Relaxed point defects in HgBe2Te3 (I-4m2)

Each is one defect in a periodic cell, named by the atoms that it adds and removes. Nearby atoms may have rearranged, and its site needn't be the most stable one. Unless it was free, the lattice is the bulk crystal's, which may come from another functional.

One interstitial H atom (Be18HHg9Te27, charge +1), loosely relaxed in r2SCAN+rVV10:
55
Lattice="12.4285 0 0 0 12.4285 0 6.2142 6.2142 9.1259" pbc="T T T"
Hg 8.504 0.247 0.048
Hg 4.393 8.546 0.025
Hg 8.524 8.542 0.029
Hg 4.431 0.248 0.052
Hg 4.447 4.402 0.058
Hg 8.514 4.397 0.052
H 12.348 3.598 1.537
Te 4.01 2.199 1.915
Te 8.135 2.201 1.919
Te 8.128 6.35 1.91
Te 4 6.35 1.904
Te 12.281 6.355 1.891
Te 4.007 10.487 1.904
Te 8.141 10.485 1.908
Te 12.294 10.524 1.895
Te 12.286 1.968 2.032
Be 10.189 6.138 3.199
Be 14.372 6.139 3.201
Be 6.062 6.152 3.222
Be 6.071 10.3 3.217
Be 10.21 10.305 3.2
Be 14.375 10.297 3.207
Be 6.07 14.441 3.238
Be 10.144 14.432 3.289
Be 14.438 14.412 3.292
Te 6.151 4.092 4.596
Te 10.302 4.089 4.593
Te 14.439 4.086 4.593
Te 6.146 8.232 4.581
Te 10.318 8.23 4.558
Te 14.434 8.226 4.571
Te 6.154 12.369 4.596
Te 10.307 12.364 4.596
Te 14.452 12.35 4.614
Be 8.213 8.137 5.913
Be 4.081 8.15 5.939
Be 8.232 12.29 5.939
Be 12.369 8.141 5.956
Be 4.084 12.298 5.971
Be 12.371 12.289 5.984
Be 4.085 16.431 5.962
Be 8.217 16.437 5.956
Be 12.367 16.429 5.973
Te 8.467 6.092 7.236
Te 8.5 10.202 7.208
Te 12.556 6.076 7.269
Te 16.643 6.089 7.263
Te 12.562 10.205 7.272
Te 16.654 10.226 7.272
Te 8.424 14.363 7.259
Te 12.553 14.362 7.278
Te 16.687 14.37 7.279
Hg 6.488 11.046 8.796
Hg 6.438 6.39 9.006
Hg 6.464 14.822 9.107

One interstitial H atom (Be18HHg9Te27, charge -1), loosely relaxed in r2SCAN+rVV10:
55
Lattice="12.4285 0 0 0 12.4285 0 6.2142 6.2142 9.1259" pbc="T T T"
Hg 4.455 8.553 0.04
Hg 0.305 4.268 0.174
Te 3.933 2.144 1.808
Te 8.01 2.218 1.751
Te 12.349 6.432 1.837
Te 4.064 6.333 1.87
Te 8.213 6.359 1.859
Te 4.036 10.534 1.867
Te 8.197 10.522 1.885
Te 12.326 10.606 1.889
Te 12.167 2.172 1.977
Be 5.98 14.406 3.085
Be 6.138 6.152 3.167
Be 10.297 6.223 3.155
Be 14.396 6.196 3.174
Be 6.104 10.299 3.175
Be 10.275 10.309 3.193
Be 14.387 10.32 3.181
Be 14.31 14.478 3.151
Be 9.464 14.502 3.696
Te 6.146 4.04 4.467
Te 14.487 4.117 4.535
Te 6.211 8.227 4.548
Te 10.426 4.189 4.551
Te 10.348 8.255 4.569
Te 14.487 8.256 4.557
Te 10.271 12.34 4.639
Te 6.175 12.364 4.551
Te 14.459 12.406 4.56
H 8.329 14.526 4.553
Be 8.31 15.661 5.409
Be 4.114 4.04 5.91
Be 12.457 4.06 5.949
Be 4.125 8.156 5.928
Be 12.423 8.162 5.933
Be 4.108 12.303 5.926
Be 12.384 12.33 5.938
Be 8.281 8.075 5.954
Be 8.213 12.176 6.025
Te 8.401 5.929 7.124
Te 16.827 6.092 7.217
Te 16.769 10.238 7.236
Te 12.566 10.258 7.238
Te 12.587 14.405 7.245
Te 16.756 14.393 7.223
Te 12.65 6.115 7.269
Te 8.382 10.128 7.297
Te 8.454 14.21 7.357
Hg 10.484 6.492 8.932
Hg 14.929 6.482 9.109
Hg 6.825 6.817 9.108
Hg 10.59 10.567 9.118
Hg 14.788 10.651 9.066
Hg 14.819 14.805 9.113
Hg 6.505 14.934 9.114

One interstitial H atom (Be18HHg9Te27, atomic moments summing to 0.6 μB), loosely relaxed in r2SCAN+rVV10:
55
Lattice="12.4285 0 0 0 12.4285 0 6.2142 6.2142 9.1259" pbc="T T T"
Hg 4.406 0.261 0.046
Hg 8.53 0.257 0.043
Hg 4.407 4.418 0.023
Hg 8.6 4.42 0.004
Hg 4.376 8.536 0.029
Hg 8.546 8.533 0.025
Hg 0.253 8.581 0.016
H 12.322 3.376 1.106
Te 3.994 2.215 1.915
Te 8.142 2.225 1.905
Te 3.997 6.346 1.915
Te 8.155 6.34 1.904
Te 3.994 10.49 1.905
Te 8.145 10.487 1.901
Te 12.284 10.51 1.909
Te 12.297 6.43 1.964
Te 12.282 1.873 2.153
Be 6.076 6.161 3.207
Be 10.222 6.16 3.214
Be 14.354 6.161 3.225
Be 6.069 10.307 3.206
Be 10.212 10.297 3.214
Be 14.355 10.294 3.217
Be 6.07 14.454 3.214
Be 10.129 14.425 3.3
Be 14.423 14.41 3.303
Te 6.153 4.102 4.589
Te 10.295 4.091 4.597
Te 14.441 4.091 4.603
Te 6.152 8.238 4.575
Te 10.295 8.23 4.585
Te 14.435 8.232 4.593
Te 14.449 12.347 4.623
Te 6.148 12.386 4.572
Te 10.273 12.36 4.615
Be 4.074 8.169 5.938
Be 8.217 8.169 5.934
Be 8.208 12.308 5.945
Be 12.359 8.149 5.966
Be 4.083 12.293 5.956
Be 12.357 12.284 5.982
Be 4.082 16.442 5.966
Be 12.362 16.429 5.975
Be 8.219 16.454 5.96
Te 8.437 6.112 7.245
Te 16.72 10.239 7.219
Te 8.494 10.251 7.184
Te 12.554 6.077 7.279
Te 16.672 6.106 7.259
Te 12.574 10.211 7.283
Te 8.407 14.385 7.258
Te 12.547 14.359 7.284
Te 16.702 14.371 7.262
Hg 6.521 10.871 8.972
Hg 6.445 6.458 9.07
